Relaxed structures from a DFT study of SiHI3 adsorbed on Si-terminated NbSi2(10-12)

They can include metastable forms and reference structures, such as a clean host or a free molecule. Learned potentials proposed many of the starting structures, and made any amorphous part.

A slab (HI3Nb27Si61), relaxed in rev-vdW-DF2 with the first 45 atoms held:
92
Lattice="14.3393 0 0 -4.658 10.7008 0 0 0 25" pbc="T T F"
Si 10.837 1.617 6
Si 6.56 2.243 6.037
Si -0.275 5.184 6
Si 9.787 5.81 6.037
Si 2.952 8.751 6
Si -1.325 9.377 6.037
Si 13.782 0.504 6.487
Si 2.67 4.071 6.487
Si 5.897 7.638 6.487
Nb 8.364 0.541 6.881
Si 4.105 1.081 6.863
Nb 11.592 4.108 6.881
Si 7.332 4.648 6.863
Nb 0.479 7.674 6.881
Si 10.559 8.215 6.863
Nb 0.284 2.986 7.313
Nb 3.511 6.553 7.313
Nb 6.738 10.12 7.313
Nb 1.702 0.082 7.744
Nb 4.929 3.648 7.744
Nb 8.156 7.215 7.744
Si 9.119 3.031 7.763
Si -1.993 6.598 7.763
Si 1.234 10.165 7.763
Si 12.238 1.901 8.138
Si 1.126 5.468 8.138
Si 4.353 9.035 8.138
Si 6.803 2.023 8.588
Si 2.526 2.649 8.626
Si 10.03 5.59 8.588
Si 5.753 6.216 8.626
Si -1.082 9.157 8.588
Si 8.981 9.783 8.626
Si 9.748 0.911 9.076
Si -1.364 4.478 9.076
Si 1.863 8.045 9.076
Nb 4.331 0.947 9.47
Si 0.071 1.487 9.451
Nb 7.558 4.514 9.47
Si 3.298 5.054 9.451
Nb 10.785 8.081 9.47
Si 6.525 8.621 9.451
Nb 10.589 3.393 9.901
Nb -0.523 6.96 9.901
Nb 2.704 10.526 9.901
Nb 12.014 0.494 10.309
Si 5.091 3.423 10.34
Nb 0.88 4.068 10.304
Si 8.314 6.999 10.317
Si -2.806 10.556 10.316
Nb 4.136 7.667 10.434
Si 8.21 2.287 10.741
Si 11.45 5.87 10.731
Si 0.296 9.442 10.697
Si 12.835 3.053 11.13
Si 6.038 5.962 11.123
Si 2.703 2.405 11.167
Si 1.736 6.655 11.215
Si 4.994 10.28 11.185
Si 9.192 9.574 11.258
Si 8.959 4.902 11.706
Si -2.179 8.474 11.686
Si 5.704 1.342 11.757
Nb 0.317 1.371 12.021
Nb 3.496 4.911 12.032
Nb 6.8 8.506 11.997
Si 2.4 9.03 12.093
Si 10.475 1.886 12.231
Si -0.648 5.467 12.23
Nb 3.343 0.206 12.407
Nb 9.809 7.349 12.405
Nb 6.507 3.799 12.508
Nb 7.973 0.827 12.897
Si 1.156 3.78 12.932
Nb 11.226 4.455 12.928
Nb 0.05 8.015 12.874
Si 12.281 0.2 12.96
Si 4.017 2.625 13.188
Si 7.433 6.269 13.242
Si 4.936 6.771 13.174
Si 4.528 9.091 13.218
Si -3.671 9.758 13.223
Si 12.959 2.647 13.493
Si 8.856 3.268 13.526
Si 1.612 6.118 13.598
Si -2.214 6.91 13.587
Si 0.98 10.394 13.601
I 5.937 3.467 15.469
I 8.896 0.719 15.748
Si 8.665 3.321 15.918
I 11.052 4.652 15.913
H 8.502 3.502 17.401

A slab (HI3Nb27Si61), relaxed in rev-vdW-DF2 with the first 45 atoms held:
92
Lattice="14.3393 0 0 -4.658 10.7008 0 0 0 25" pbc="T T F"
Si 10.837 1.617 6
Si 6.56 2.243 6.037
Si -0.275 5.184 6
Si 9.787 5.81 6.037
Si 2.952 8.751 6
Si -1.325 9.377 6.037
Si 13.782 0.504 6.487
Si 2.67 4.071 6.487
Si 5.897 7.638 6.487
Nb 8.364 0.541 6.881
Si 4.105 1.081 6.863
Nb 11.592 4.108 6.881
Si 7.332 4.648 6.863
Nb 0.479 7.674 6.881
Si 10.559 8.215 6.863
Nb 0.284 2.986 7.313
Nb 3.511 6.553 7.313
Nb 6.738 10.12 7.313
Nb 1.702 0.082 7.744
Nb 4.929 3.648 7.744
Nb 8.156 7.215 7.744
Si 9.119 3.031 7.763
Si -1.993 6.598 7.763
Si 1.234 10.165 7.763
Si 12.238 1.901 8.138
Si 1.126 5.468 8.138
Si 4.353 9.035 8.138
Si 6.803 2.023 8.588
Si 2.526 2.649 8.626
Si 10.03 5.59 8.588
Si 5.753 6.216 8.626
Si -1.082 9.157 8.588
Si 8.981 9.783 8.626
Si 9.748 0.911 9.076
Si -1.364 4.478 9.076
Si 1.863 8.045 9.076
Nb 4.331 0.947 9.47
Si 0.071 1.487 9.451
Nb 7.558 4.514 9.47
Si 3.298 5.054 9.451
Nb 10.785 8.081 9.47
Si 6.525 8.621 9.451
Nb 10.589 3.393 9.901
Nb -0.523 6.96 9.901
Nb 2.704 10.526 9.901
Nb 12.017 0.478 10.316
Si 5.074 3.423 10.314
Nb 0.891 4.054 10.301
Si 8.305 6.997 10.327
Nb 4.114 7.618 10.307
Si -2.78 10.569 10.312
Si 8.224 2.294 10.712
Si 11.45 5.875 10.735
Si 0.335 9.429 10.71
Si 2.725 2.428 11.247
Si 12.825 3.055 11.16
Si 5.969 5.998 11.213
Si 1.727 6.627 11.177
Si 9.282 9.601 11.205
Si 4.946 10.183 11.179
Si 5.708 1.324 11.708
Si 8.94 4.926 11.727
Si -2.229 8.469 11.76
Nb 0.296 1.385 12.037
Nb 3.539 4.946 12.039
Nb 6.787 8.524 12.041
Si 10.458 1.898 12.216
Si -0.633 5.439 12.173
Si 2.576 9.009 12.213
Nb 3.372 0.2 12.401
Nb 6.556 3.772 12.396
Nb 9.722 7.382 12.507
Nb 7.957 0.829 12.846
Si 1.176 3.789 12.934
Nb 11.206 4.441 12.899
Si 4.444 7.34 12.948
Nb 0.058 7.997 12.851
Si 12.203 0.273 12.961
Si 4.189 2.632 13.205
H 8.37 8.572 13.165
Si 7.274 6.149 13.276
Si -3.6 9.941 13.299
Si 8.822 3.173 13.533
Si 12.896 2.648 13.553
Si 1.688 6.167 13.58
Si -2.188 6.795 13.586
Si 4.936 9.713 13.591
Si 1.026 10.399 13.583
Si 9.885 8.334 14.899
I 9.992 4.237 15.573
I 8.122 9.515 16.265
I -2.621 7.946 16.615

A slab (HI3Nb27Si61), relaxed in rev-vdW-DF2 with the first 45 atoms held:
92
Lattice="14.3393 0 0 -4.658 10.7008 0 0 0 25" pbc="T T F"
Si 10.837 1.617 6
Si 6.56 2.243 6.037
Si -0.275 5.184 6
Si 9.787 5.81 6.037
Si 2.952 8.751 6
Si -1.325 9.377 6.037
Si 13.782 0.504 6.487
Si 2.67 4.071 6.487
Si 5.897 7.638 6.487
Nb 8.364 0.541 6.881
Si 4.105 1.081 6.863
Nb 11.592 4.108 6.881
Si 7.332 4.648 6.863
Nb 0.479 7.674 6.881
Si 10.559 8.215 6.863
Nb 0.284 2.986 7.313
Nb 3.511 6.553 7.313
Nb 6.738 10.12 7.313
Nb 1.702 0.082 7.744
Nb 4.929 3.648 7.744
Nb 8.156 7.215 7.744
Si 9.119 3.031 7.763
Si -1.993 6.598 7.763
Si 1.234 10.165 7.763
Si 12.238 1.901 8.138
Si 1.126 5.468 8.138
Si 4.353 9.035 8.138
Si 6.803 2.023 8.588
Si 2.526 2.649 8.626
Si 10.03 5.59 8.588
Si 5.753 6.216 8.626
Si -1.082 9.157 8.588
Si 8.981 9.783 8.626
Si 9.748 0.911 9.076
Si -1.364 4.478 9.076
Si 1.863 8.045 9.076
Nb 4.331 0.947 9.47
Si 0.071 1.487 9.451
Nb 7.558 4.514 9.47
Si 3.298 5.054 9.451
Nb 10.785 8.081 9.47
Si 6.525 8.621 9.451
Nb 10.589 3.393 9.901
Nb -0.523 6.96 9.901
Nb 2.704 10.526 9.901
Nb 12.009 0.495 10.305
Si 5.086 3.424 10.32
Nb 0.884 4.059 10.303
Si 8.332 7.004 10.311
Nb 4.123 7.634 10.31
Si -2.803 10.567 10.306
Si 8.223 2.285 10.701
Si 11.464 5.863 10.73
Si 0.338 9.433 10.7
Si 4.95 10.204 11.146
Si 2.724 2.435 11.213
Si 12.835 3.075 11.173
Si 5.89 5.984 11.241
Si 1.725 6.623 11.177
Si 9.182 9.58 11.252
Si 5.706 1.356 11.718
Si 9.008 4.867 11.718
Si -2.155 8.488 11.668
Nb 0.314 1.379 12.027
Nb 3.526 4.944 12.038
Nb 6.763 8.547 12.012
Si 10.493 1.872 12.203
Si -0.64 5.448 12.216
Si 2.58 8.998 12.209
Nb 3.33 0.226 12.391
Nb 6.579 3.782 12.394
Nb 9.847 7.359 12.374
Nb 7.958 0.845 12.845
Nb 0.079 7.973 12.835
Si 1.172 3.765 12.94
Nb 11.231 4.478 12.935
Si 12.287 0.227 12.956
Si 7.517 6.324 13.007
Si 4.358 7.337 12.966
Si 4.103 2.661 13.213
Si -3.661 9.776 13.197
Si 8.903 3.145 13.529
Si 4.939 9.688 13.521
Si 0.948 10.305 13.49
Si 12.867 2.598 13.557
Si 1.652 6.109 13.578
Si -2.166 6.92 13.555
I 6.289 4.791 15.434
I 6.758 0.632 15.588
Si 8.653 3.728 15.749
I 10.706 5.19 16.012
H 8.514 2.98 17.043

A slab (HI3Nb27Si61), relaxed in rev-vdW-DF2 with the first 45 atoms held:
92
Lattice="14.3393 0 0 -4.658 10.7008 0 0 0 25" pbc="T T F"
Si 10.837 1.617 6
Si 6.56 2.243 6.037
Si -0.275 5.184 6
Si 9.787 5.81 6.037
Si 2.952 8.751 6
Si -1.325 9.377 6.037
Si 13.782 0.504 6.487
Si 2.67 4.071 6.487
Si 5.897 7.638 6.487
Nb 8.364 0.541 6.881
Si 4.105 1.081 6.863
Nb 11.592 4.108 6.881
Si 7.332 4.648 6.863
Nb 0.479 7.674 6.881
Si 10.559 8.215 6.863
Nb 0.284 2.986 7.313
Nb 3.511 6.553 7.313
Nb 6.738 10.12 7.313
Nb 1.702 0.082 7.744
Nb 4.929 3.648 7.744
Nb 8.156 7.215 7.744
Si 9.119 3.031 7.763
Si -1.993 6.598 7.763
Si 1.234 10.165 7.763
Si 12.238 1.901 8.138
Si 1.126 5.468 8.138
Si 4.353 9.035 8.138
Si 6.803 2.023 8.588
Si 2.526 2.649 8.626
Si 10.03 5.59 8.588
Si 5.753 6.216 8.626
Si -1.082 9.157 8.588
Si 8.981 9.783 8.626
Si 9.748 0.911 9.076
Si -1.364 4.478 9.076
Si 1.863 8.045 9.076
Nb 4.331 0.947 9.47
Si 0.071 1.487 9.451
Nb 7.558 4.514 9.47
Si 3.298 5.054 9.451
Nb 10.785 8.081 9.47
Si 6.525 8.621 9.451
Nb 10.589 3.393 9.901
Nb -0.523 6.96 9.901
Nb 2.704 10.526 9.901
Nb 12.008 0.49 10.312
Si 5.094 3.421 10.333
Nb 0.884 4.057 10.301
Si 8.348 7.006 10.331
Nb 4.12 7.642 10.31
Si -2.809 10.566 10.311
Si 8.217 2.285 10.734
Si 11.458 5.864 10.723
Si 0.332 9.444 10.697
Si 2.712 2.418 11.196
Si 12.835 3.059 11.176
Si 5.884 5.964 11.2
Si 1.727 6.633 11.171
Si 9.194 9.561 11.245
Si 4.947 10.219 11.155
Si 5.705 1.355 11.729
Si 8.981 4.876 11.675
Si -2.169 8.492 11.685
Nb 0.304 1.38 12.038
Nb 3.513 4.936 12.029
Nb 6.759 8.538 12.005
Si 10.497 1.869 12.235
Si -0.609 5.426 12.177
Si 2.591 8.987 12.194
Nb 3.343 0.213 12.401
Nb 6.565 3.79 12.454
Nb 9.841 7.337 12.461
Nb 0.105 8.005 12.846
Nb 7.961 0.835 12.905
Si 1.179 3.769 12.941
Nb 11.202 4.5 12.908
Si 12.294 0.227 12.963
Si 7.424 6.306 13.026
Si 4.382 7.285 12.957
Si 4.079 2.641 13.187
Si -3.687 9.791 13.211
Si -2.065 6.877 13.515
Si 4.917 9.619 13.504
Si 0.985 10.349 13.478
Si 12.826 2.625 13.576
Si 8.929 3.196 13.556
Si 1.678 6.138 13.572
I 9.926 5.975 15.192
I 5.977 4.358 15.509
Si 8.322 3.397 15.824
I 7.689 0.871 15.936
H 8.773 3.688 17.231
